Relaxed structures from a DFT study of these cases:
- the reaction Hf(Me2amd)2* + F* + H(Me2amd)(g) → Hf(Me2amd)3* + HF(g) (Me2amd = N,N'-dimethylacetamidinate) at a top Hf atom (originally bonded to 6 F) on HfF4(100)
- the reaction Hf(Me2amd)3* + F* → Hf vacancy + HfF(Me2amd)3(g) (Me2amd = N,N'-dimethylacetamidinate) at a top Hf atom (originally bonded to 6 F) on HfF4(100)
- the reaction Hf* + 4 F* → Hf vacancy + HfF4(g) at a top Hf atom (originally bonded to 6 F) on HfF4(100)
- the reaction Hf* + 4 F* + 3 H(Me2amd)(g) → Hf vacancy + HfF(Me2amd)3(g) + 3 HF(g) (Me2amd = N,N'-dimethylacetamidinate) at a top Hf atom (originally bonded to 6 F) on HfF4(100)
- the etch reaction HfF4(s) + 3 H(Me2amd)(g) → HfF(Me2amd)3(g) + 3 HF(g) (Me2amd = N,N'-dimethylacetamidinate) of bulk HfF4 (C2/c)
- a top Hf atom (originally bonded to 6 F) carrying 2 Me2amd (the surface has 2 F fewer; Me2amd = N,N'-dimethylacetamidinate) on HfF4(100)
- a top Hf atom (originally bonded to 6 F) carrying 3 Me2amd (the surface has 3 F fewer; Me2amd = N,N'-dimethylacetamidinate) on HfF4(100)

They can include metastable forms and reference structures, such as a clean host or a free molecule. Learned potentials proposed many of the starting structures, and made any amorphous part.

A slab (C12F125H27Hf32N6), relaxed in r2SCAN+rVV10 with the first 54 atoms held:
202
Lattice="12.5099 0 0 -3.1301 12.1119 0 0 0 32.5" pbc="T T F"
F 6.862 3.337 6
F -0.847 4.198 6.009
F -0.958 9.393 6
F 3.844 10.254 6.009
F 12.185 1.041 6.611
F 3.534 3.062 6.595
F 4.365 7.097 6.611
F 8.224 9.118 6.595
F 9.27 5.714 6.898
F 1.45 11.769 6.898
F 7.005 0.626 7.086
F -0.815 6.682 7.086
F 9.272 3.13 7.294
F 1.452 9.186 7.294
Hf 7.364 2.529 7.61
Hf 10.753 4.718 7.566
Hf -0.456 8.585 7.61
Hf 2.933 10.774 7.566
F 1.586 2.205 8.095
F 6.276 8.261 8.095
F 4.196 5.037 8.199
F 8.885 11.093 8.199
F 5.468 2.561 8.308
F 10.158 8.617 8.308
F 11.482 2.902 8.389
F 3.661 8.958 8.389
Hf -0.117 1.059 8.47
Hf 3.429 3.119 8.461
Hf 4.573 7.115 8.47
Hf 8.118 9.175 8.461
F 7.421 4.031 8.985
F -0.319 5.206 9.028
F -0.399 10.087 8.985
F 4.371 11.262 9.028
F 1.973 4.347 9.243
F 6.662 10.404 9.243
F 10.512 0.708 9.254
F 3.602 1.217 9.28
F 8.157 1.512 9.276
F 6.129 6.044 9.302
F 2.691 6.764 9.254
F 8.292 7.274 9.28
F 0.337 7.568 9.277
F -1.691 12.1 9.302
F 9.638 5.04 9.384
F 1.818 11.096 9.384
F 0.243 1.979 10.409
F 4.248 3.604 10.396
Hf 7.881 5.522 10.368
Hf 1.084 5.927 10.354
F 4.932 8.034 10.41
F 8.938 9.661 10.396
Hf 0.06 11.578 10.368
Hf 5.774 11.983 10.354
F 7.161 0.276 11.428
F 6.277 4.607 11.428
F 2.773 5.408 11.424
F -0.643 6.376 11.409
F 9.414 6.448 11.426
F 5.291 10.243 11.417
F -1.539 10.64 11.415
F 7.444 11.446 11.434
F 4.672 0.426 11.487
F 2.286 0.905 11.519
F 9.446 1.531 11.502
F 8.637 3.937 11.497
F 0.595 4.21 11.47
F 6.987 6.976 11.535
F 1.611 7.581 11.52
F 0.84 9.978 11.474
F -0.003 0.366 12.323
Hf 0.912 2.272 12.344
F 2.774 3.082 12.305
Hf 4.381 4.444 12.313
F 4.682 6.458 12.339
Hf 5.593 8.336 12.326
Hf 9.062 10.466 12.311
F 7.462 9.132 12.385
F 3.599 8.628 12.719
F 9.845 8.593 12.745
F 11.429 2.533 12.759
F 5.141 2.611 12.77
F 7.529 2.068 13.023
F 10.374 4.71 13.041
Hf 5.927 0.736 13.096
Hf 9.421 2.867 13.128
Hf 10.686 6.735 13.09
F -0.264 8.119 13.136
F 2.517 10.81 13.055
Hf 1.623 8.921 13.152
F 8.689 6.39 13.736
F 5.51 9.761 13.864
F -2.165 10.769 13.915
F 4.051 0.493 14.01
F 9.683 0.971 13.994
F 1.618 1.158 13.979
F 0.962 3.561 13.991
F 3.204 4.814 13.985
F 5.727 4.882 13.976
F -0.195 5.766 13.956
F 1.937 7.053 14.013
F 0.265 10.245 13.987
F 7.825 10.956 13.993
F 4.354 11.903 14.035
F 6.229 7.336 14.07
F 8.082 4.07 14.153
F 6.025 1.66 15.011
F 10.204 3.183 15.058
Hf 1.51 5.277 15.145
Hf 7.244 5.785 15.066
F -1.794 7.424 15.059
F 2.347 9.322 15.139
Hf 6.049 11.353 15.054
Hf -0.704 11.689 15.056
F 8.18 7.628 15.651
F 6.762 9.674 15.994
F 8.272 0.9 16.12
F -1.125 9.895 16.092
F -2.471 12.071 16.12
F 2.83 1.172 16.245
F 6.647 4.105 16.242
F -0.162 4.402 16.222
F 8.932 5.267 16.205
F 0.501 6.831 16.156
F 4.45 10.555 16.214
F 2.862 6.025 16.28
F 0.971 11.239 16.254
F 2.197 3.661 16.367
F 7.408 12.042 16.426
F 6.42 6.638 16.763
Hf 6.828 2.157 16.885
Hf 10.478 4.061 16.979
Hf -0.928 8.031 16.964
Hf 2.579 10.246 17.082
F 6.052 0.234 17.195
F 11.314 2.169 17.192
F 4.797 2.708 17.151
F 8.692 3.004 17.285
F 9.64 8.614 17.289
F 0.893 8.97 17.283
F 10.89 6.105 17.351
Hf 7.598 8.417 17.423
F 3.407 8.471 17.629
Hf 12.021 0.243 17.878
Hf 2.91 2.429 17.877
F 8.044 10.339 18.129
H 5.45 12.018 18.126
F 1.018 1.767 18.213
H 1.848 6.164 18.34
F 5.814 8.785 18.277
F -2.18 11.37 18.673
F 6.755 2.178 18.792
F 3.631 1.02 18.947
F 10.581 4.047 18.868
F 8.029 7.3 18.911
F -0.953 8.097 18.867
H -0.169 10.582 19.039
N 4.08 10.758 19.078
C 5.269 11.6 19.116
F 2.978 3.774 19.22
N 1.914 10.472 19.162
H 4.78 5.202 19.334
C 1.516 6.325 19.363
H 0.453 6.569 19.364
H 6.138 11.01 19.383
F 11.074 0.659 19.473
H 6.527 5.38 19.544
Hf 4.12 8.566 19.635
C 2.933 11.122 19.696
H 8.308 0.326 19.805
C 0.605 10.425 19.783
H 1.657 5.394 19.913
N 2.304 7.398 19.931
C 5.554 5.545 20.017
H 0.449 9.438 20.219
N 5.332 6.947 20.303
H 5.424 0.86 20.485
H 0.488 11.197 20.539
C 2.826 12.082 20.824
H 5.491 4.926 20.918
C 6.184 7.693 21.021
N 5.849 8.973 21.019
H 6.932 0.261 21.202
C 2.167 7.769 21.193
H 7.583 10.167 21.257
H 7.585 6.128 21.451
N 3.024 8.747 21.514
H 0.212 7.072 21.643
H 8.241 7.765 21.561
H 2.25 11.628 21.629
C 6.622 9.954 21.742
C 7.364 7.147 21.754
H 6.072 10.894 21.782
C 1.189 7.137 22.126
H 1.502 6.113 22.345
H 7.17 7.166 22.83
H 6.826 9.643 22.773
C 3.223 9.183 22.873
H 3.991 9.956 22.884
H 1.099 7.686 23.06
H 2.314 9.611 23.311
H 3.565 8.373 23.528

A slab (C12F125H27Hf32N6), relaxed in r2SCAN+rVV10 with the first 54 atoms held:
202
Lattice="12.5099 0 0 -3.1301 12.1119 0 0 0 32.5" pbc="T T F"
F 6.862 3.337 6
F -0.847 4.198 6.009
F -0.958 9.393 6
F 3.844 10.254 6.009
F 12.185 1.041 6.611
F 3.534 3.062 6.595
F 4.365 7.097 6.611
F 8.224 9.118 6.595
F 9.27 5.714 6.898
F 1.45 11.769 6.898
F 7.005 0.626 7.086
F -0.815 6.682 7.086
F 9.272 3.13 7.294
F 1.452 9.186 7.294
Hf 7.364 2.529 7.61
Hf 10.753 4.718 7.566
Hf -0.456 8.585 7.61
Hf 2.933 10.774 7.566
F 1.586 2.205 8.095
F 6.276 8.261 8.095
F 4.196 5.037 8.199
F 8.885 11.093 8.199
F 5.468 2.561 8.308
F 10.158 8.617 8.308
F 11.482 2.902 8.389
F 3.661 8.958 8.389
Hf -0.117 1.059 8.47
Hf 3.429 3.119 8.461
Hf 4.573 7.115 8.47
Hf 8.118 9.175 8.461
F 7.421 4.031 8.985
F -0.319 5.206 9.028
F -0.399 10.087 8.985
F 4.371 11.262 9.028
F 1.973 4.347 9.243
F 6.662 10.404 9.243
F 10.512 0.708 9.254
F 3.602 1.217 9.28
F 8.157 1.512 9.276
F 6.129 6.044 9.302
F 2.691 6.764 9.254
F 8.292 7.274 9.28
F 0.337 7.568 9.277
F -1.691 12.1 9.302
F 9.638 5.04 9.384
F 1.818 11.096 9.384
F 0.243 1.979 10.409
F 4.248 3.604 10.396
Hf 7.881 5.522 10.368
Hf 1.084 5.927 10.354
F 4.932 8.034 10.41
F 8.938 9.661 10.396
Hf 0.06 11.578 10.368
Hf 5.774 11.983 10.354
F -0.695 6.384 11.337
F 7.175 0.346 11.433
F 8.712 3.877 11.373
F 6.295 4.581 11.402
F 2.767 5.379 11.421
F 5.276 10.258 11.447
F -1.525 10.672 11.424
F 7.448 11.439 11.42
F 4.678 0.386 11.482
F 2.3 0.951 11.496
F 9.439 1.511 11.522
F 0.605 4.204 11.492
F 9.336 6.433 11.519
F 6.972 6.978 11.512
F 0.848 9.965 11.49
F 1.636 7.526 11.595
F -0.008 0.378 12.287
Hf 0.909 2.251 12.331
Hf 4.39 4.425 12.3
F 4.683 6.442 12.309
Hf 5.606 8.337 12.336
Hf 9.07 10.482 12.318
F 2.778 3.093 12.415
F 7.483 9.128 12.366
F 5.16 2.555 12.713
F 9.897 8.64 12.708
F 11.438 2.563 12.785
F 3.615 8.594 12.784
F 2.546 10.798 13.028
Hf 5.955 0.708 13.116
Hf 9.4 2.899 13.095
F 10.409 4.752 13.073
Hf 10.668 6.777 13.069
F -0.239 8.134 13.057
F 7.534 2.108 13.188
Hf 1.64 8.951 13.182
F 8.086 4.414 13.698
F -0.078 5.77 13.721
F 3.995 0.448 13.919
F 5.628 4.754 13.889
F 5.592 9.703 13.929
F -2.122 10.804 13.945
F 9.737 0.984 13.99
F 1.559 1.147 13.981
F 0.961 3.517 14.042
F 3.124 4.951 14.02
F 6.298 7.268 13.996
F 7.879 10.965 13.967
F 4.455 11.86 13.964
F 8.864 6.691 14.063
F 0.291 10.198 14.081
F 1.915 7.141 14.244
Hf 1.359 5.26 14.998
F -1.469 7.377 15.035
F 5.97 1.373 15.061
F 9.914 3.213 15.063
Hf 7.133 5.684 15.06
F 2.445 9.432 15.148
Hf 6.125 11.367 15.092
Hf -0.654 11.726 15.099
F 6.99 3.654 15.722
F -0.333 4.4 15.959
F 6.977 9.731 16.031
F 8.335 0.899 16.138
F 2.88 1.406 16.087
F -1.063 9.905 16.168
F 8.816 5.205 16.259
F 5.657 5.711 16.272
F 7.574 7.308 16.273
F 4.543 10.631 16.263
F 0.977 11.318 16.316
F -2.29 12.091 16.312
F 0.7 6.615 16.381
F 7.504 12.106 16.411
F 2.318 4.234 16.476
Hf 6.859 2.081 16.913
F 4.868 2.858 16.911
Hf -0.871 8.002 16.946
F 11.341 2.266 17.04
Hf 10.387 4.079 16.98
F 9.638 8.457 16.963
F 0.994 8.879 17.184
Hf 2.641 10.255 17.164
F 6.072 0.24 17.306
F 10.885 6.088 17.285
F 8.703 2.953 17.475
F 3.696 8.607 17.648
Hf 7.683 8.702 17.736
Hf 3.041 2.633 17.764
Hf 12.082 0.501 17.927
F 1.094 2.128 17.961
F 8.618 10.551 18.042
H 2.308 6.509 18.39
F 6.085 7.539 18.37
F 6.197 9.885 18.488
H 5.416 12.015 18.512
H -0.398 10.563 18.719
F 3.677 1.199 18.821
F 6.544 2.455 18.76
F 10.695 4.063 18.845
F -0.999 8.071 18.83
F 3.173 3.956 19.12
N 1.651 10.517 19.09
F 10.716 0.825 19.21
N 3.839 10.794 19.19
F 0.847 0.002 19.263
H 0.934 7.079 19.349
F 8.548 7.976 19.273
C 1.964 6.72 19.4
C 4.826 11.873 19.413
Hf 4.768 8.685 19.648
C 0.283 10.545 19.565
H 7.472 0.699 19.667
C 2.63 11.03 19.78
H 1.974 5.778 19.954
N 2.842 7.706 19.987
H 0.065 9.649 20.149
H 0.075 11.436 20.15
H 5.533 11.627 20.206
H 6.12 5.099 20.444
H 5.223 0.733 20.726
H 7.405 10.856 20.676
H 4.404 5.307 20.767
N 5.497 7.054 20.966
N 6.43 9.046 21.024
C 2.453 11.852 21.009
C 5.398 5.619 21.085
C 2.72 8.102 21.247
H 8.474 9.567 21.209
C 7.476 9.994 21.34
C 6.513 7.766 21.413
N 3.61 9.042 21.543
H 8.541 7.186 21.568
H 3.388 11.951 21.553
H 0.842 7.18 21.698
H 1.706 11.396 21.658
H 5.546 5.277 22.115
C 7.657 7.231 22.209
C 1.74 7.518 22.212
H 7.392 10.365 22.369
H 7.45 6.233 22.586
H 2.188 6.649 22.704
C 3.942 9.372 22.903
H 4.6 10.241 22.91
H 7.887 7.895 23.043
H 1.467 8.234 22.986
H 4.477 8.555 23.406
H 3.058 9.614 23.503

A slab (C12F125H27Hf32N6), relaxed in r2SCAN+rVV10 with the first 54 atoms held:
202
Lattice="12.5099 0 0 -3.1301 12.1119 0 0 0 32.5" pbc="T T F"
F 6.862 3.337 6
F -0.847 4.198 6.009
F -0.958 9.393 6
F 3.844 10.254 6.009
F 12.185 1.041 6.611
F 3.534 3.062 6.595
F 4.365 7.097 6.611
F 8.224 9.118 6.595
F 9.27 5.714 6.898
F 1.45 11.769 6.898
F 7.005 0.626 7.086
F -0.815 6.682 7.086
F 9.272 3.13 7.294
F 1.452 9.186 7.294
Hf 7.364 2.529 7.61
Hf 10.753 4.718 7.566
Hf -0.456 8.585 7.61
Hf 2.933 10.774 7.566
F 1.586 2.205 8.095
F 6.276 8.261 8.095
F 4.196 5.037 8.199
F 8.885 11.093 8.199
F 5.468 2.561 8.308
F 10.158 8.617 8.308
F 11.482 2.902 8.389
F 3.661 8.958 8.389
Hf -0.117 1.059 8.47
Hf 3.429 3.119 8.461
Hf 4.573 7.115 8.47
Hf 8.118 9.175 8.461
F 7.421 4.031 8.985
F -0.319 5.206 9.028
F -0.399 10.087 8.985
F 4.371 11.262 9.028
F 1.973 4.347 9.243
F 6.662 10.404 9.243
F 10.512 0.708 9.254
F 3.602 1.217 9.28
F 8.157 1.512 9.276
F 6.129 6.044 9.302
F 2.691 6.764 9.254
F 8.292 7.274 9.28
F 0.337 7.568 9.277
F -1.691 12.1 9.302
F 9.638 5.04 9.384
F 1.818 11.096 9.384
F 0.243 1.979 10.409
F 4.248 3.604 10.396
Hf 7.881 5.522 10.368
Hf 1.084 5.927 10.354
F 4.932 8.034 10.41
F 8.938 9.661 10.396
Hf 0.06 11.578 10.368
Hf 5.774 11.983 10.354
F 7.161 0.332 11.429
F 8.667 3.85 11.366
F 6.289 4.603 11.424
F 2.774 5.402 11.415
F -0.661 6.344 11.4
F -1.528 10.644 11.407
F 7.465 11.454 11.419
F 4.691 0.39 11.489
F 2.291 0.911 11.521
F 9.418 1.491 11.542
F 0.607 4.202 11.459
F 9.324 6.427 11.539
F 6.97 6.989 11.508
F 1.653 7.588 11.501
F 0.864 10.005 11.511
F 5.292 10.262 11.458
F 0.013 0.376 12.341
Hf 0.907 2.281 12.346
F 2.778 3.072 12.336
Hf 4.371 4.426 12.311
F 4.679 6.454 12.348
Hf 5.606 8.325 12.335
Hf 9.081 10.477 12.297
F 7.472 9.144 12.37
F 11.416 2.537 12.737
F 9.861 8.624 12.685
F 5.158 2.564 12.766
F 3.618 8.639 12.752
F 10.407 4.733 12.949
F -0.247 8.113 12.987
Hf 5.953 0.705 13.113
Hf 9.414 2.913 13.08
Hf 10.672 6.773 13.115
F 7.54 2.091 13.212
Hf 1.625 8.902 13.156
F 2.511 10.801 13.167
F 8.096 4.375 13.739
F 3.972 0.466 13.905
F 5.631 4.773 13.926
F -2.118 10.788 13.921
F 4.513 11.845 13.895
F 9.763 1.025 14.048
F 1.615 1.222 14.014
F 0.884 3.614 13.955
F 3.147 4.85 13.963
F 1.876 7.025 13.998
F 6.335 7.255 14.015
F 5.607 9.672 13.95
F 7.875 10.961 13.985
F -0.311 5.812 14.085
F 8.892 6.61 14.142
F 0.259 10.132 14.104
F 10.053 3.314 15.029
F -1.634 7.794 14.979
Hf 6.131 11.367 15.034
Hf -0.663 11.728 15.048
F 5.986 1.272 15.096
Hf 7.121 5.644 15.074
Hf 1.477 5.279 15.151
F 2.397 9.21 15.167
F 6.939 3.581 15.726
F 0.681 0.086 16.09
F 8.324 0.795 16.149
F 6.912 9.772 16.099
F 1.158 11.248 16.145
F 2.217 3.578 16.199
F 0.503 6.881 16.184
F 4.489 10.516 16.184
F 2.932 1.103 16.345
F -0.166 4.451 16.281
F 8.742 5.151 16.32
F 7.574 7.324 16.296
F -1.058 10.111 16.288
F 5.777 5.679 16.435
F 2.787 5.967 16.356
F 7.494 12.104 16.439
Hf 6.893 2.016 16.932
Hf -0.919 8.131 16.894
Hf 10.421 4.134 16.967
F 9.581 8.739 16.967
F 11.336 2.292 17.108
F 4.902 2.737 17.074
F 10.763 6.222 17.136
Hf 2.637 10.182 17.057
F 0.906 8.991 17.315
F 6.137 0.151 17.372
F 8.758 2.89 17.397
F 3.425 8.393 17.641
Hf 7.71 8.721 17.695
Hf 3.006 2.561 17.817
Hf 12.108 0.47 17.854
F 1.069 2.005 18.16
H 5.744 11.544 18.158
H 1.667 6.204 18.28
F 5.826 8.717 18.314
F 8.17 10.576 18.317
F -2.081 11.641 18.689
F 6.742 2.261 18.825
F 10.599 4.228 18.847
F -1.192 8.207 18.785
H 5.15 5.252 18.898
F 3.051 4.052 18.99
H -0.081 10.784 18.997
F 3.65 1.254 19.06
N 4.147 10.647 19.137
F 8.22 7.638 19.176
N 1.974 10.409 19.166
C 5.329 11.5 19.164
C 1.332 6.364 19.3
H 0.296 6.708 19.301
F 11.096 0.9 19.411
H 8.234 0.408 19.474
H 6.703 5.333 19.731
Hf 4.066 8.469 19.662
C 0.639 10.435 19.732
C 2.992 11.049 19.712
H 1.371 5.404 19.82
H 6.107 11.098 19.811
C 5.625 5.47 19.851
N 2.21 7.334 19.919
H 0.352 9.423 20.019
N 5.308 6.834 20.232
H 5.466 0.812 20.432
H 5.256 4.742 20.581
H 0.573 11.101 20.59
C 2.886 12.056 20.799
H 6.995 0.26 21.149
C 6.072 7.525 21.088
N 5.774 8.816 21.099
C 2.031 7.726 21.167
H 7.992 6.66 21.291
H -0.025 7.344 21.537
N 2.947 8.633 21.531
H 2.326 11.631 21.632
H 7.454 9.897 21.798
C 7.125 6.872 21.92
C 0.937 7.198 22.034
C 6.394 9.735 22.025
H 5.9 10.704 21.957
H 1.061 6.12 22.161
H 6.761 5.922 22.311
H 7.443 7.508 22.741
C 3.07 9.112 22.884
H 3.83 9.891 22.916
H 0.916 7.672 23.011
H 6.318 9.404 23.068
H 2.137 9.548 23.259
H 3.378 8.324 23.583
